Relaxed structures: Cmc21 WP2(010) on Fm-3m Ni(100)

3 cells of WP2(010) on 8 of Ni(100), with [001] along [011]; the film is strained by +3.1% and −1.3% in the plane and −0.4% along its normal. The learned potential PET-MAD placed the film on the substrate, for up to three pairs of terminations. DFT then relaxed up to 6 Å on each side of the interface, with the rest of the substrate held and the rest of the film rigid, and the same atoms of each slab alone.

The interface (56 Ni, 36 P and 18 W atoms), relaxed in r2SCAN+rVV10:
110
Lattice="4.9059 0 0 0 9.8118 0 0 0 40.96" pbc="T T F"
Ni 0 0 6.737
Ni 2.453 0 6.737
Ni 0 2.453 6.737
Ni 2.453 2.453 6.737
Ni 0 4.906 6.737
Ni 2.453 4.906 6.737
Ni 0 7.359 6.737
Ni 2.453 7.359 6.737
Ni 1.226 1.226 8.472
Ni 3.679 1.226 8.472
Ni 1.226 3.679 8.472
Ni 3.679 3.679 8.472
Ni 1.226 6.132 8.472
Ni 3.679 6.132 8.472
Ni 1.226 8.585 8.472
Ni 3.679 8.585 8.472
Ni 0 0 10.206
Ni 2.453 0 10.206
Ni 0 2.453 10.206
Ni 2.453 2.453 10.206
Ni 0 4.906 10.206
Ni 2.453 4.906 10.206
Ni 0 7.359 10.206
Ni 2.453 7.359 10.206
Ni 1.226 1.226 11.941
Ni 3.679 1.226 11.941
Ni 1.226 3.679 11.941
Ni 3.679 3.679 11.941
Ni 1.226 6.132 11.941
Ni 3.679 6.132 11.941
Ni 1.226 8.585 11.941
Ni 3.679 8.585 11.941
Ni 0.007 0 13.683
Ni 2.461 0 13.7
Ni 0.004 2.439 13.667
Ni 2.46 2.436 13.671
Ni 0 4.906 13.653
Ni 2.456 4.906 13.655
Ni 0.004 7.373 13.667
Ni 2.46 7.375 13.671
Ni 1.246 1.207 15.427
Ni 3.697 1.222 15.426
Ni 1.23 3.666 15.351
Ni 3.677 3.677 15.364
Ni 1.23 6.146 15.351
Ni 3.677 6.135 15.365
Ni 1.246 8.604 15.427
Ni 3.697 8.59 15.426
Ni 0.02 4.905 17.03
Ni 0.044 2.483 17.1
Ni 2.418 2.508 17.138
Ni 2.393 4.905 17.076
Ni 0.045 7.328 17.101
Ni 2.419 7.303 17.138
Ni 0.048 0 17.267
Ni 2.485 0 17.279
P 3.654 1.515 18.586
P 3.654 8.3 18.586
P 3.696 4.908 18.764
W 2.295 3.244 19.89
W 2.295 6.571 19.89
W 2.252 0.001 19.951
P 0.404 1.641 20.03
P 0.404 8.172 20.03
P 0.494 4.907 20.073
P 2.867 4.908 21.649
P 2.85 1.649 21.666
P 2.85 8.166 21.666
W 4.715 0.002 21.872
W 4.73 3.271 21.872
W 4.73 6.545 21.872
P 1.264 1.635 23.102
P 1.281 4.906 23.097
P 1.264 8.178 23.102
P 3.744 0.018 24.184
P 3.744 3.289 24.184
P 3.744 6.56 24.184
W 2.288 1.624 25.385
W 2.288 4.894 25.385
W 2.288 8.165 25.385
P 0.423 3.248 25.639
P 0.423 6.519 25.639
P 0.423 9.79 25.639
P 2.873 3.251 27.181
P 2.873 6.522 27.181
P 2.873 9.792 27.181
W 4.738 1.625 27.432
W 4.738 4.896 27.432
W 4.738 8.167 27.432
P 1.286 0.025 28.637
P 1.286 3.296 28.637
P 1.286 6.566 28.637
P 3.723 1.641 29.729
P 3.723 4.911 29.729
P 3.723 8.182 29.729
W 2.286 0.009 30.964
W 2.286 3.28 30.964
W 2.286 6.551 30.964
P 0.436 1.643 31.128
P 0.436 4.913 31.128
P 0.436 8.184 31.128
W 4.76 0.009 32.834
W 4.76 3.28 32.834
W 4.76 6.55 32.834
P 2.846 1.64 32.881
P 2.846 4.911 32.881
P 2.846 8.182 32.881
P 1.096 1.642 34.24
P 1.096 4.912 34.24
P 1.096 8.183 34.24

The strained slab of Cmc21 WP2(010) alone (36 P and 18 W atoms), relaxed in r2SCAN+rVV10:
54
Lattice="4.9059 0 0 0 9.8118 0 0 0 28.8" pbc="T T F"
P 3.616 1.638 6.55
P 3.616 4.908 6.55
P 3.616 8.179 6.55
W 2.32 0.002 7.911
W 2.32 3.273 7.911
W 2.32 6.543 7.911
P 0.385 1.637 8.008
P 0.385 4.907 8.008
P 0.385 8.178 8.008
P 2.85 1.638 9.665
P 2.85 4.908 9.665
P 2.85 8.179 9.665
W 4.72 0.003 9.856
W 4.72 3.273 9.856
W 4.72 6.544 9.856
P 1.265 1.636 11.095
P 1.265 4.907 11.095
P 1.265 8.177 11.095
P 3.748 0.017 12.176
P 3.748 3.288 12.176
P 3.748 6.558 12.176
W 2.292 1.623 13.377
W 2.292 4.893 13.377
W 2.292 8.164 13.377
P 0.427 3.247 13.631
P 0.427 6.518 13.631
P 0.427 9.788 13.631
P 2.877 3.25 15.173
P 2.877 6.52 15.173
P 2.877 9.791 15.173
W 4.742 1.624 15.424
W 4.742 4.895 15.424
W 4.742 8.165 15.424
P 1.29 0.024 16.629
P 1.29 3.295 16.629
P 1.29 6.565 16.629
P 3.727 1.64 17.721
P 3.727 4.91 17.721
P 3.727 8.181 17.721
W 2.29 0.008 18.956
W 2.29 3.279 18.956
W 2.29 6.549 18.956
P 0.441 1.642 19.12
P 0.441 4.912 19.12
P 0.441 8.183 19.12
W 4.764 0.008 20.826
W 4.764 3.279 20.826
W 4.764 6.549 20.826
P 2.85 1.639 20.873
P 2.85 4.91 20.873
P 2.85 8.181 20.873
P 1.1 1.641 22.232
P 1.1 4.911 22.232
P 1.1 8.182 22.232
